Tetragonal SrRu2SiP from first principles

The starting structure is a guess, made by putting other elements into another crystal's structure, and relaxing or resizing it with learned potentials.

How was it computed?
We optimised the atoms and lattice with plane-wave r2SCAN in our DFT code, keeping the symmetry. For comparison we relaxed it with PBEsol (our DFT code).

Computing times, on virtual CPUs of a shared AMD EPYC server
Method | k-points | One run
r2SCAN (our DFT code) | 9×9×9 | 51 s on 1 CPU
PBEsol (our DFT code) | 9×9×9 | 36 s on 1 CPU
revTPSS (VASP) | 9×9×9 | not given
mBEEF (VASP) | 9×9×9 | not given
HSE06 (our DFT code) | 7×7×7 | 71 s on 2 CPUs
HISS+SOC (our DFT code) | 7×7×7 | 2.8 min on 8 CPUs
PBEsol+DMFT (w2dynamics) | 10×10×10 | not given
One run is the wall time to compute the 5-atom cell from scratch, at fixed geometry with those k-points, plus any analysis of its bands, orbitals and charges, which differs between methods. DMFT's k-points and times are for primitive cells, which can have fewer atoms, and one run covers its bands and all the iterations of its loop.

The formation energy's elemental references include orthorhombic P. The plasma energy is the unscreened one, from the bands' slopes on the Fermi surface, which was sampled on a fine grid of its own, and not on the k-mesh. It is not the plasmon's energy, which is shifted by transitions between bands. Among metals that have been measured, Drude fits to optical data mostly come within 10% of such values for simple and noble metals. They are up to about 40% lower for transition metals and their compounds, and lower still for strongly correlated ones. The mean over directions is a root mean square. The resistivity is only the part that phonons cause in a perfect, ordered crystal, by the Boltzmann equation with harmonic phonons and no thermal expansion. In tests, half of 74 compounds measured 1.1 to 2 times r2SCAN's value, or 1.2 to 2.1 times PBEsol's, in part from their defects. A quarter measured more, carbides often several times as much, and a few about a third less than was computed. The mean over directions is the inverse of the mean conductivity, and is near a polycrystal's value.

Where are the atoms?
The crystal is tetragonal (I4mm). Its primitive cell in extended XYZ format, in Å:
5
Lattice="0 -4.1401 0 -4.1401 0 0 2.07 -2.07 -5.2588" pbc="T T T"
Si -2.07 -2.07 -1.576
P 0 -4.14 -3.742
Sr 0 -4.14 -0.015
Ru -2.07 -4.14 -2.693
Ru 0 -2.07 -2.693

What does the calculation predict?
Property | Method and value
Formation energy (eV/atom) | r2SCAN gives −0.900, PBEsol gives −0.842
Volume per atom (Å³) | r2SCAN gives 18.03, PBEsol gives 17.28
Resistivity from phonons at 300 K (mean over directions), in μΩ cm | r2SCAN gives 21.6, PBEsol gives 19.6
Drude plasma energy (mean over directions), in eV | r2SCAN gives 4.08, PBEsol gives 4.07

It has no band gap in r2SCAN. It has none in HSE06 or HISS+SOC either. Dynamical mean-field theory (PBEsol+DMFT in w2dynamics; U = 4.7 eV and J = 0.62 eV on Ru d; a static U of 2 eV on P p) describes the paramagnet at 600 K. Such results depend on U and J, and some true Mott insulators stay metals. The paramagnet is a Fermi liquid. It has a mass enhancement of 1.1 and no large unscreened d moment.

What is known of its stability?
At 0 K, r2SCAN finds no imaginary vibration in a supercell of 320 atoms.